Relaxed point defects in CsBa3Ir6O19 (R3)

Each is one defect in a periodic cell, named by the atoms that it adds and removes. Nearby atoms may have rearranged, and its site needn't be the most stable one. Unless it was free, the lattice is the bulk crystal's, which may come from another functional.

One O vacancy (Ba6Cs2Ir12O37, net moment 0.3 μB), relaxed in r2SCAN:
57
Lattice="0 7.7846 5.4168 6.7416 3.8923 -5.4168 -6.7416 3.8923 -5.4168" pbc="T T T"
Cs 0 7.785 -8.315
O -4.266 5.335 -7.352
O 4.255 5.315 -7.352
O 0.011 12.704 -7.352
Ir -2.301 5.215 -7.241
Ir 3.376 7.076 -7.241
Ir -1.075 11.062 -7.241
Ir 1.063 4.539 -6.269
Ir -3.343 8.487 -6.269
Ir 2.279 10.328 -6.269
O 1.932 6.278 -6.221
O -2.271 6.865 -6.221
O 0.339 10.211 -6.221
O -2.421 4.206 -5.56
O 4.309 7.477 -5.56
O -1.889 11.67 -5.56
O 2.416 3.761 -5.105
O -4.693 7.704 -5.105
O 2.277 11.889 -5.105
O 0.003 4.958 -4.639
O -2.45 9.196 -4.639
O 2.447 9.201 -4.639
Ir -1.046 3.263 -4.529
Ir 4.439 9.139 -4.529
Ir -3.393 10.951 -4.529
Ba -2.531 6.287 -3.7
Ba 2.563 6.341 -3.7
Ba -0.031 10.726 -3.7
O -4.206 2.493 -3.461
O 6.686 6.788 -3.461
O -2.48 14.073 -3.461
O -1.874 3.879 -2.865
O 4.319 8.114 -2.865
O -2.445 11.36 -2.865
O 2.336 4.075 -2.406
O -4.381 7.616 -2.406
O 2.045 11.663 -2.406
O -4.274 4.891 -1.989
O 4.643 5.53 -1.989
O -0.369 12.933 -1.989
Ba -0.025 2.389 -0.868
Ba -4.66 10.504 -0.868
Ba 4.685 10.461 -0.868
O -2.496 6.334 -0.755
O 2.504 6.348 -0.755
O -0.008 10.671 -0.755
Cs 0 7.785 -0.429
O -0.38 5.213 0.768
O 2.417 8.741 0.768
O -2.037 9.4 0.768
Ir 1.042 4.518 1.837
Ir -3.35 8.515 1.837
Ir 2.307 10.32 1.837
O 1.937 6.233 1.894
O -2.313 6.883 1.894
O 0.375 10.238 1.894
O 0 7.785 5.045
